Relaxed structures: Ba(110) on Ta2C(01−11) (anti-CdI2 structure)

The metal film is strained to fit the substrate, and the learned potential PET-MAD placed it. DFT then relaxed the substrate's upper half and the film's two nearest planes, with the rest of the film rigid.

The substrate's slab alone (32 C and 64 Ta atoms), relaxed in r2SCAN+rVV10:
96
Lattice="0 11.2343 0 -12.4113 0 0 0 0 32.0261" pbc="T T F"
C -9.308 2.546 5.5
C -6.205 2.546 5.5
C -3.103 2.546 5.5
C 0 2.546 5.5
C -10.86 8.163 5.5
C -7.757 8.163 5.5
C -4.654 8.163 5.5
C -1.551 8.163 5.5
Ta -10.86 1.054 5.564
Ta -7.757 1.054 5.564
Ta -4.654 1.054 5.564
Ta -1.551 1.054 5.564
Ta -9.308 6.671 5.564
Ta -6.205 6.671 5.564
Ta -3.102 6.671 5.564
Ta 0 6.671 5.564
Ta -10.86 4.025 5.847
Ta -7.757 4.025 5.847
Ta -4.654 4.025 5.847
Ta -1.551 4.025 5.847
Ta -9.308 9.642 5.847
Ta -6.206 9.642 5.847
Ta -3.103 9.642 5.847
Ta 0 9.642 5.847
Ta -9.309 2.325 7.819
Ta -6.206 2.325 7.819
Ta -3.103 2.325 7.819
Ta 0 2.325 7.819
Ta -10.86 7.942 7.819
Ta -7.757 7.942 7.819
Ta -4.654 7.942 7.819
Ta -1.552 7.942 7.819
C -10.86 3.856 7.987
C -7.757 3.856 7.987
C -4.654 3.856 7.987
C -1.551 3.856 7.987
C -9.308 9.473 7.987
C -6.206 9.473 7.987
C -3.103 9.473 7.987
C 0 9.473 7.987
Ta -9.308 5.385 8.175
Ta -6.206 5.385 8.175
Ta -3.103 5.385 8.175
Ta 0 5.385 8.175
Ta -10.86 11.002 8.175
Ta -7.757 11.002 8.175
Ta -4.654 11.002 8.175
Ta -1.551 11.002 8.175
Ta -10.86 3.613 10.16
Ta -7.757 3.613 10.16
Ta -4.654 3.613 10.16
Ta -1.551 3.613 10.16
Ta -9.308 9.23 10.16
Ta -6.206 9.23 10.16
Ta -3.103 9.23 10.16
Ta 0 9.23 10.16
C -9.308 5.142 10.347
C -6.206 5.142 10.347
C -3.103 5.142 10.347
C 0 5.142 10.347
C -10.86 10.759 10.347
C -7.757 10.759 10.347
C -4.654 10.759 10.347
C -1.551 10.759 10.347
Ta -9.308 1.056 10.515
Ta -6.205 1.056 10.515
Ta -3.103 1.056 10.515
Ta 0 1.056 10.515
Ta -10.86 6.674 10.515
Ta -7.757 6.674 10.515
Ta -4.654 6.674 10.515
Ta -1.551 6.674 10.515
Ta -9.308 4.973 12.488
Ta -6.205 4.973 12.488
Ta -3.103 4.973 12.488
Ta 0 4.973 12.488
Ta -10.86 10.591 12.488
Ta -7.757 10.591 12.488
Ta -4.654 10.591 12.488
Ta -1.551 10.591 12.488
C -9.308 0.836 12.835
C -6.206 0.836 12.835
C -3.103 0.836 12.835
C 0 0.836 12.835
Ta -10.86 2.328 12.77
Ta -7.757 2.328 12.77
Ta -4.654 2.328 12.77
Ta -1.551 2.328 12.77
C -10.86 6.453 12.835
C -7.757 6.453 12.835
C -4.654 6.453 12.835
C -1.551 6.453 12.835
Ta -9.309 7.945 12.77
Ta -6.206 7.945 12.77
Ta -3.103 7.945 12.77
Ta 0 7.945 12.77

The strained film alone (32 Ba atoms), relaxed in r2SCAN+rVV10:
32
Lattice="0 11.2343 0 -12.4113 0 0 0 0 32.0261" pbc="T T F"
Ba -5.174 0.503 15.059
Ba -0.52 1.908 15.059
Ba -8.277 3.312 15.059
Ba -3.623 4.716 15.059
Ba -11.38 6.12 15.059
Ba -6.726 7.525 15.059
Ba -2.072 8.929 15.059
Ba -9.829 10.333 15.059
Ba -2.854 1.197 18.55
Ba -10.611 2.601 18.55
Ba -5.957 4.005 18.55
Ba -1.303 5.409 18.55
Ba -9.06 6.814 18.55
Ba -4.406 8.218 18.55
Ba -12.163 9.622 18.55
Ba -7.509 11.027 18.55
Ba -5.175 0.496 22.133
Ba -0.521 1.9 22.133
Ba -8.278 3.304 22.133
Ba -3.624 4.709 22.133
Ba -11.381 6.113 22.133
Ba -6.727 7.517 22.133
Ba -2.073 8.922 22.133
Ba -9.83 10.326 22.133
Ba -2.848 1.198 25.674
Ba -10.605 2.602 25.674
Ba -5.951 4.007 25.674
Ba -1.297 5.411 25.674
Ba -9.054 6.815 25.674
Ba -4.4 8.219 25.674
Ba -12.157 9.624 25.674
Ba -7.503 11.028 25.674
